Relaxed surfaces of Mn3Si (Pm-3n)

Miller indices refer to the conventional cell with roughly a = 4.5 Å. A slab's termination, or an adsorbate's site, needn't be the most stable one. Unless it was free, the lattice is the bulk crystal's, which may come from another functional.

A (100) slab (36 Mn and 12 Si atoms), relaxed in r2SCAN with the first 16 atoms held:
48
Lattice="6.5656 0 0 0 6.6467 0 0 0 27.17" pbc="T T F"
Si 6.484 0 11.818
Mn 4.073 0.833 11.811
Mn 5.612 2.49 11.825
Si 3.201 3.323 11.818
Mn 0.791 4.157 11.811
Mn 2.329 5.813 11.825
Mn 1.521 1.632 12.947
Mn 4.803 4.955 12.947
Mn 3.96 2.525 14.119
Mn 0.677 5.848 14.119
Si 3.16 0 14.153
Mn 5.644 0.798 14.188
Si 6.443 3.323 14.153
Mn 2.361 4.122 14.188
Mn 1.517 1.692 15.359
Mn 4.8 5.015 15.359
Si 3.298 3.312 7.221
Si 0.015 6.635 7.221
Mn 5.742 2.489 7.343
Mn 2.459 5.812 7.343
Mn 4.162 0.899 7.415
Mn 0.88 4.222 7.415
Mn 1.621 1.675 8.006
Mn 4.904 4.999 8.006
Mn 4.015 2.543 9.525
Mn 0.732 5.867 9.525
Si 3.209 0.011 9.581
Mn 5.694 0.809 9.575
Si 6.491 3.334 9.581
Mn 2.411 4.133 9.575
Mn 1.582 1.696 10.616
Mn 4.864 5.019 10.616
Mn 3.999 0.83 16.445
Mn 0.716 4.154 16.445
Si 6.416 0.007 16.455
Mn 5.534 2.496 16.453
Si 3.133 3.33 16.455
Mn 2.251 5.819 16.453
Mn 1.446 1.651 17.663
Mn 4.729 4.974 17.663
Si 3.093 0.031 18.718
Mn 3.949 2.539 18.691
Si 6.375 3.354 18.718
Mn 0.666 5.863 18.691
Mn 5.59 0.776 18.798
Mn 2.307 4.099 18.798
Mn 1.429 1.645 20.137
Mn 4.712 4.968 20.137

A (211) slab (72 Mn and 24 Si atoms), relaxed in r2SCAN:
96
Lattice="6.5656 0 0 0.1634 16.2473 0 0 0 24.8084" pbc="T T F"
Mn 1.183 3.258 7.116
Mn 5.392 7.121 7.119
Mn 1.264 11.382 7.116
Mn 5.473 15.245 7.119
Mn 4.871 2.141 7.42
Mn 1.537 6.288 7.362
Mn 4.953 10.264 7.42
Mn 1.619 14.412 7.362
Si 3.104 0.084 7.683
Si 3.186 8.208 7.683
Si 3.488 4.207 7.763
Si 3.57 12.331 7.763
Mn 0.614 0.584 8.124
Mn 0.696 8.708 8.124
Mn 5.918 4.643 8.156
Mn 6 12.767 8.156
Mn 2.323 1.994 9.06
Mn 2.405 10.118 9.06
Mn 4.099 6.103 9.171
Mn 4.181 14.227 9.171
Mn 4.782 0.739 9.425
Mn 4.864 8.863 9.425
Si 6.501 2.691 9.519
Mn 1.653 4.815 9.488
Si 6.582 10.815 9.519
Mn 1.734 12.938 9.488
Si 6.489 6.763 9.59
Si 6.571 14.887 9.59
Mn 2.403 7.413 10.001
Mn 2.485 15.536 10.001
Mn 4.097 3.369 10.065
Mn 4.179 11.493 10.065
Mn 0.652 0.737 10.973
Mn 5.623 4.755 11.008
Mn 0.733 8.861 10.973
Mn 5.704 12.878 11.008
Si 3.142 1.393 11.449
Mn 1.521 3.444 11.375
Si 3.223 9.516 11.449
Mn 1.603 11.568 11.375
Si 3.202 5.466 11.461
Mn 4.858 7.513 11.485
Si 3.284 13.59 11.461
Mn 4.94 15.636 11.485
Mn 5.637 2.042 11.927
Mn 0.804 6.149 11.925
Mn 5.718 10.166 11.927
Mn 0.885 14.273 11.925
Mn 3.967 3.498 12.882
Mn 2.316 7.514 12.883
Mn 4.048 11.622 12.882
Mn 2.397 15.638 12.883
Si 6.401 0.074 13.348
Mn 4.827 6.151 13.324
Si 6.483 8.197 13.348
Mn 4.908 14.274 13.324
Mn 1.517 2.095 13.434
Si 6.462 4.147 13.359
Mn 1.598 10.219 13.434
Si 6.543 12.271 13.359
Mn 3.981 0.785 13.8
Mn 2.386 4.802 13.836
Mn 4.062 8.909 13.8
Mn 2.468 12.926 13.836
Mn 5.506 2.171 14.744
Mn 5.588 10.294 14.744
Mn 0.716 6.251 14.808
Mn 0.798 14.375 14.808
Si 3.196 6.901 15.219
Si 3.278 15.024 15.219
Mn 1.385 0.725 15.32
Si 3.102 2.848 15.289
Mn 1.467 8.849 15.32
Si 3.184 10.972 15.289
Mn 4.821 4.8 15.383
Mn 4.903 12.924 15.383
Mn 5.586 7.56 15.638
Mn 5.667 15.684 15.638
Mn 0.714 3.546 15.748
Mn 0.796 11.669 15.748
Mn 3.685 0.897 16.653
Mn 2.424 4.956 16.685
Mn 3.767 9.02 16.653
Mn 2.505 13.079 16.685
Si 6.115 1.332 17.046
Si 6.197 9.456 17.046
Si 6.499 5.456 17.125
Si 6.58 13.579 17.125
Mn 4.732 3.399 17.389
Mn 1.582 7.375 17.447
Mn 4.814 11.523 17.389
Mn 1.664 15.499 17.447
Mn 1.855 2.282 17.693
Mn 4.293 6.542 17.689
Mn 1.937 10.405 17.693
Mn 4.375 14.666 17.689

A (111) slab (48 Mn and 16 Si atoms), relaxed in r2SCAN:
64
Lattice="6.6467 0 0 0 11.3246 0 0 0 25.1114" pbc="T T F"
Si 3.372 5.781 7.379
Mn 3.812 10.979 7.648
Mn 1.115 2.778 7.695
Mn 5.034 3.6 7.67
Mn 0.633 5.465 7.715
Mn 4.433 8.216 7.679
Mn 1.867 9.038 7.694
Si 3.319 1.949 8.579
Si 6.646 7.647 8.653
Mn 1.61 0.008 9.094
Mn 5.913 1.519 9.104
Mn 2.46 4.384 9.191
Mn 5.02 5.672 9.225
Mn 2.605 7.201 9.241
Mn 5.719 10.025 9.16
Si 0.006 3.877 9.927
Si 3.325 9.533 9.953
Mn 4.203 0.588 10.453
Mn 1.624 1.926 10.475
Mn 4.097 3.424 10.508
Mn 0.894 6.25 10.506
Mn 4.957 7.58 10.531
Mn 0.786 9.112 10.489
Si 6.641 0.103 11.184
Si 3.327 5.76 11.223
Mn 5.837 2.411 11.873
Mn 1.69 3.909 11.886
Mn 5.822 5.285 11.941
Mn 2.498 8.088 11.903
Mn 5.017 9.581 11.895
Mn 2.498 10.952 11.933
Si 3.323 1.99 12.545
Si -0.001 7.668 12.567
Mn 4.953 0.076 13.217
Mn 0.824 1.569 13.209
Mn 4.148 4.372 13.172
Mn 1.632 5.749 13.226
Mn 4.133 7.246 13.239
Mn 0.825 10.03 13.179
Si 6.642 3.898 13.889
Si 3.329 9.555 13.928
Mn 2.536 0.546 14.623
Mn 5.013 2.078 14.581
Mn 2.428 3.407 14.606
Mn 5.873 6.233 14.605
Mn 1.699 7.732 14.637
Mn 5.767 9.07 14.659
Si 6.645 0.124 15.159
Si 3.317 5.78 15.185
Mn 0.717 2.457 15.871
Mn 4.95 3.986 15.887
Mn 0.863 5.273 15.921
Mn 4.057 8.139 16.008
Mn 1.713 9.649 16.018
Mn 4.251 10.957 15.953
Si 3.323 2.01 16.459
Si 0.004 7.709 16.533
Mn 1.455 0.62 17.419
Mn 5.536 1.442 17.433
Mn 2.69 4.192 17.398
Mn 4.936 6.057 17.442
Mn 2.208 6.879 17.418
Mn 6.158 10.003 17.464
Si 6.598 3.876 17.733

A (210) slab (60 Mn and 20 Si atoms), relaxed in r2SCAN:
80
Lattice="9.3427 0 0 -4.4991 10.3925 0 0 0 24.7762" pbc="T T F"
Si 4.829 8.459 7.28
Mn 0.048 3.882 7.659
Mn 4.72 3.895 7.654
Mn -2.169 8.004 7.933
Mn 2.449 8.06 7.916
Mn 2.343 2.572 8.082
Mn 7.011 2.588 8.09
Si 2.397 5.099 8.221
Si 7.083 5.117 8.21
Mn 5.775 0.05 8.413
Mn 8.18 0.005 8.386
Mn -0.983 10.355 8.395
Mn -3.386 10.37 8.461
Mn 4.789 6.257 8.591
Mn 0.097 6.193 8.664
Si -0.045 2.058 9.294
Si 4.619 2.079 9.303
Mn 0.065 8.285 9.712
Mn 4.752 8.281 9.806
Mn -2.232 6.779 10.182
Mn 2.417 6.785 10.167
Mn 2.252 1.622 10.262
Mn 6.938 1.637 10.271
Mn -1.084 4.133 10.314
Mn 3.585 4.139 10.314
Mn 1.174 4.182 10.339
Mn 5.846 4.21 10.31
Si -2.242 9.387 10.429
Si 2.431 9.388 10.39
Mn 4.641 0.051 10.876
Mn 9.297 0.066 10.894
Si 0.054 6.29 11.288
Si 4.72 6.278 11.278
Mn -0.043 2.091 11.9
Mn 4.631 2.081 11.894
Mn -2.33 5.802 12.294
Mn 2.349 5.8 12.291
Mn 3.634 8.34 12.339
Si 2.336 3.188 12.387
Si 7.007 3.188 12.387
Mn -1.04 8.343 12.353
Mn -3.462 8.428 12.436
Mn 1.212 8.426 12.422
Mn 2.322 0.576 12.483
Mn 7.001 0.574 12.481
Mn 0.04 4.295 12.881
Mn 4.714 4.285 12.874
Si 4.617 0.086 13.487
Si 9.294 0.098 13.496
Mn 0.03 6.324 13.899
Mn 4.717 6.31 13.881
Si 2.414 7.381 14.346
Mn 3.497 2.194 14.435
Si -2.259 7.38 14.385
Mn 1.086 2.237 14.46
Mn 5.756 2.243 14.461
Mn 8.167 2.166 14.464
Mn 7.076 4.739 14.504
Mn 2.419 4.754 14.512
Mn -2.245 9.983 14.607
Mn 2.404 9.99 14.593
Mn 4.763 8.487 14.969
Mn 0.107 8.483 15.062
Si 0.052 4.297 15.471
Si 4.716 4.318 15.48
Mn 4.574 0.183 16.11
Mn 9.225 0.119 16.184
Mn 3.558 6.399 16.314
Mn -1.104 6.326 16.362
Mn 1.155 6.413 16.38
Mn 5.833 6.37 16.389
Si 2.274 1.277 16.554
Si 6.93 1.259 16.564
Mn 2.328 3.804 16.693
Mn 7.003 3.788 16.685
Mn 2.341 8.765 16.842
Mn -2.277 8.708 16.858
Mn -0.05 2.481 17.12
Mn 4.623 2.494 17.116
Si 4.686 8.309 17.495

A (310) slab (84 Mn and 28 Si atoms), relaxed in r2SCAN:
112
Lattice="9.3427 0 0 0.2296 14.7157 0 0 0 24.6936" pbc="T T F"
Mn 2.513 8.708 7.205
Mn 6.799 8.766 7.3
Mn 3.976 11.022 7.361
Mn 1.13 11.067 7.351
Mn 4.7 4.453 7.555
Mn 9.359 4.471 7.56
Si 7.044 5.71 7.93
Si 2.391 5.752 7.915
Si 4.846 13.376 8.034
Mn 9.416 6.945 8.138
Si 9.539 13.358 8.055
Mn 2.324 3.231 8.186
Mn 7.005 3.204 8.177
Mn 4.75 6.89 8.217
Mn 2.531 13.08 8.772
Mn 7.185 13.061 8.755
Mn 1.102 0.759 8.907
Mn 3.515 0.763 8.9
Mn 5.775 0.766 8.889
Mn 8.181 0.754 8.89
Mn 4.758 9.13 8.987
Mn 9.416 9.155 8.993
Si 2.467 10.343 9.44
Si 4.619 2.925 9.462
Si 9.292 2.925 9.458
Si 7.117 10.294 9.492
Mn 2.427 7.71 9.583
Mn 7.107 7.688 9.573
Mn 4.886 11.481 9.763
Mn 9.411 11.48 9.798
Mn 1.17 5.184 10.137
Mn 3.576 5.111 10.152
Mn 8.25 5.116 10.157
Mn 5.837 5.164 10.155
Mn 2.255 2.641 10.488
Mn 6.931 2.641 10.485
Mn 4.765 13.631 10.588
Mn 9.463 13.636 10.593
Si 4.723 7.389 10.784
Si 9.392 7.386 10.77
Si 2.256 0.096 11.029
Si 6.919 0.088 11.005
Mn 2.479 12.225 11.223
Mn 7.155 12.23 11.217
Mn 4.639 1.21 11.353
Mn 9.297 1.206 11.357
Mn 3.651 9.597 11.527
Mn 8.319 9.563 11.55
Mn 1.226 9.686 11.584
Mn 5.898 9.682 11.622
Mn 2.345 7.058 11.837
Mn 7.023 7.07 11.845
Mn 4.625 3.347 12.038
Mn 9.306 3.347 12.028
Si 2.336 4.503 12.346
Si 7.007 4.504 12.346
Si 4.793 11.865 12.337
Si 9.451 11.858 12.355
Mn 4.708 5.66 12.664
Mn 9.389 5.66 12.654
Mn 6.991 1.937 12.846
Mn 2.326 1.949 12.855
Mn 3.674 14.037 13.109
Mn 8.345 14.041 13.07
Mn 5.925 14.16 13.142
Mn 1.249 14.126 13.165
Mn 4.717 7.801 13.335
Mn 9.375 7.797 13.339
Mn 2.422 11.498 13.469
Mn 7.089 11.493 13.475
Si 2.416 8.911 13.663
Si 7.095 8.919 13.688
Si 4.622 1.621 13.922
Si 9.291 1.618 13.908
Mn 4.78 10.087 14.099
Mn 9.479 10.092 14.104
Mn 2.416 6.366 14.204
Mn 7.083 6.366 14.207
Mn 8.177 3.844 14.537
Mn 1.095 3.896 14.54
Mn 5.763 3.891 14.534
Mn 3.501 3.823 14.555
Mn 4.832 12.243 14.894
Mn 9.357 12.242 14.93
Mn 2.244 1.297 15.109
Mn 6.906 1.32 15.117
Si 4.723 6.082 15.234
Si 9.394 6.082 15.229
Si 7.126 13.43 15.201
Si 2.434 13.379 15.252
Mn 4.827 14.568 15.699
Mn 9.485 14.593 15.706
Mn 1.157 8.243 15.792
Mn 3.569 8.248 15.785
Mn 8.239 8.24 15.803
Mn 5.832 8.252 15.802
Mn 2.37 10.643 15.92
Mn 7.058 10.662 15.937
Mn 9.264 2.117 16.474
Mn 2.347 5.776 16.506
Mn 7.009 5.803 16.515
Mn 4.599 2.063 16.554
Si 4.705 10.365 16.637
Si 9.398 10.347 16.658
Si 2.281 3.255 16.777
Si 6.97 3.297 16.762
Mn 4.655 4.536 17.132
Mn 9.314 4.554 17.137
Mn 0.926 12.7 17.331
Mn 3.771 12.656 17.341
Mn 7.207 0.248 17.393
Mn 2.158 0.3 17.487

A (110) slab (48 Mn and 16 Si atoms), relaxed in r2SCAN with the first 24 atoms held:
64
Lattice="6.5656 0 0 -0.1634 9.3412 0 0 0 26.7752" pbc="T T F"
Si 3.283 0 11.297
Si -0.041 2.335 11.297
Si 3.201 4.671 11.297
Si -0.123 7.006 11.297
Mn 5.693 0.007 12.13
Mn 4.041 2.301 12.095
Mn 5.612 4.678 12.13
Mn 3.96 6.971 12.095
Mn 1.599 3.541 12.929
Mn 1.517 8.212 12.929
Mn 1.602 1.129 12.988
Mn 1.521 5.8 12.988
Mn 5.725 2.37 13.822
Mn 4.073 4.663 13.787
Mn 5.644 7.041 13.822
Mn 3.992 9.334 13.787
Si 0 0 14.62
Si 3.242 2.335 14.62
Si -0.082 4.671 14.62
Si 3.16 7.006 14.62
Mn 0.759 2.301 15.418
Mn 0.677 6.971 15.418
Mn 2.411 0.007 15.454
Mn 2.329 4.678 15.454
Mn 4.316 0.105 7.077
Mn 5.482 2.39 7.125
Mn 4.234 4.776 7.077
Mn 5.401 7.061 7.125
Si -0.039 4.655 7.971
Si -0.121 9.325 7.971
Si 3.249 2.334 8.105
Si 3.167 7.005 8.105
Mn 0.703 2.303 8.713
Mn 0.621 6.973 8.713
Mn 2.459 0.011 8.763
Mn 2.377 4.681 8.763
Mn 4.909 1.15 9.707
Mn 4.899 3.567 9.691
Mn 4.827 5.821 9.707
Mn 4.818 8.237 9.691
Mn 0.795 4.659 10.442
Mn 0.713 9.33 10.442
Mn 2.418 2.356 10.487
Mn 2.337 7.027 10.487
Mn 4.85 3.535 16.232
Mn 4.768 8.206 16.232
Mn 4.875 1.121 16.296
Mn 4.793 5.792 16.296
Mn 2.511 2.37 17.131
Mn 0.729 4.647 17.107
Mn 2.429 7.041 17.131
Mn 0.648 9.318 17.107
Si 6.509 2.331 17.796
Si 6.428 7.002 17.796
Si 3.288 0.018 17.95
Si 3.207 4.689 17.95
Mn 4.134 2.343 18.912
Mn 5.527 4.647 18.881
Mn 4.052 7.013 18.912
Mn 5.446 9.317 18.881
Mn 1.51 1.078 19.432
Mn 1.522 3.477 19.385
Mn 1.429 5.749 19.432
Mn 1.44 8.148 19.385

A (221) slab (84 Mn and 28 Si atoms), relaxed in r2SCAN:
112
Lattice="6.5656 0 0 -0.3267 19.8296 0 0 0 25.3235" pbc="T T F"
Mn 0.288 2.033 7.109
Mn 3.443 11.799 7.067
Si 3.015 14.216 7.268
Mn 4.934 0.147 7.571
Mn 1.526 10.001 7.574
Mn 5.607 14.142 7.746
Mn 2.592 4.164 7.805
Mn 4.193 9.142 7.835
Mn 0.727 19.091 7.83
Si 3.251 6.598 8.195
Si -0.229 16.564 8.196
Mn 1.421 12.51 8.412
Mn 4.869 2.587 8.501
Mn 3.581 16.278 8.536
Mn 0.457 6.291 8.591
Mn 2.346 1.458 8.669
Mn 5.497 11.326 8.677
Si 6.42 8.742 8.898
Si 2.939 18.69 8.888
Mn 1.341 14.769 9.083
Mn 4.809 4.812 9.211
Mn 0.8 3.592 9.386
Mn 3.959 13.463 9.458
Si 6.543 1.047 9.646
Mn 2.383 8.492 9.571
Si 3.095 10.962 9.612
Mn 5.477 18.428 9.557
Mn 4.83 7.129 10.042
Mn 1.357 17.054 10.034
Mn 3.964 0.777 10.285
Si 3.175 3.265 10.314
Mn 2.262 5.763 10.341
Mn 0.569 10.699 10.252
Si 6.324 13.187 10.268
Mn 5.363 15.675 10.318
Mn 4.744 9.284 10.746
Mn 1.294 19.198 10.771
Mn 5.646 3.007 11.077
Si 6.422 5.451 11.146
Mn 0.733 7.931 11.111
Mn 2.186 12.925 11.071
Si 2.959 15.369 11.095
Mn 3.833 17.834 11.087
Mn 1.6 1.683 11.479
Mn 4.731 11.598 11.461
Mn 3.932 5.178 11.846
Mn 0.477 15.094 11.803
Mn 5.71 0.264 11.924
Si 3.124 7.666 11.91
Mn 2.264 10.179 11.925
Si 6.23 17.582 11.9
Mn 1.546 3.79 12.296
Mn 4.653 13.703 12.267
Mn 4.074 2.457 12.632
Mn 0.616 12.361 12.615
Mn 5.541 7.414 12.708
Si 6.361 9.888 12.662
Mn 2.082 17.318 12.692
Si 2.915 19.802 12.662
Mn 4.611 15.986 13.028
Mn 1.504 6.072 13.056
Si 6.492 2.193 13.423
Mn 3.892 9.596 13.398
Si 3.032 12.11 13.413
Mn 0.447 19.512 13.399
Mn 5.679 4.681 13.521
Mn 2.225 14.597 13.477
Mn 4.557 18.092 13.845
Mn 1.426 8.177 13.863
Mn 2.323 1.941 14.236
Si 3.198 4.406 14.228
Mn 5.423 11.845 14.212
Si 6.301 14.324 14.177
Mn 0.511 16.768 14.246
Mn 3.971 6.85 14.252
Mn 4.863 0.577 14.553
Mn 1.413 10.491 14.577
Mn 0.793 4.1 15.005
Mn 3.894 14.013 14.983
Si 2.981 16.51 15.009
Mn 2.193 18.998 15.038
Si 6.398 6.589 15.056
Mn 5.588 9.077 15.071
Mn 4.8 2.722 15.289
Mn 1.326 12.647 15.281
Si 3.062 8.813 15.711
Si 6.179 18.728 15.677
Mn 0.679 1.347 15.767
Mn 3.773 11.283 15.752
Mn 2.198 6.312 15.865
Mn 5.356 16.183 15.938
Mn 1.347 14.963 16.113
Mn 4.816 5.006 16.241
Si 3.217 1.085 16.435
Si 6.302 11.034 16.426
Mn 0.66 8.45 16.646
Mn 5.699 13.484 16.732
Mn 3.81 18.317 16.655
Mn 2.575 3.497 16.788
Mn 1.287 17.188 16.823
Mn 4.736 7.266 16.912
Si 6.386 3.211 17.128
Si 2.905 13.177 17.128
Mn 5.429 0.684 17.493
Mn 1.964 10.633 17.488
Mn 3.564 15.611 17.518
Mn 0.549 5.634 17.577
Mn 4.63 9.774 17.749
Mn 1.223 19.627 17.753
Si 3.142 5.56 18.056
Mn 5.868 17.742 18.215
Mn 2.714 7.977 18.256
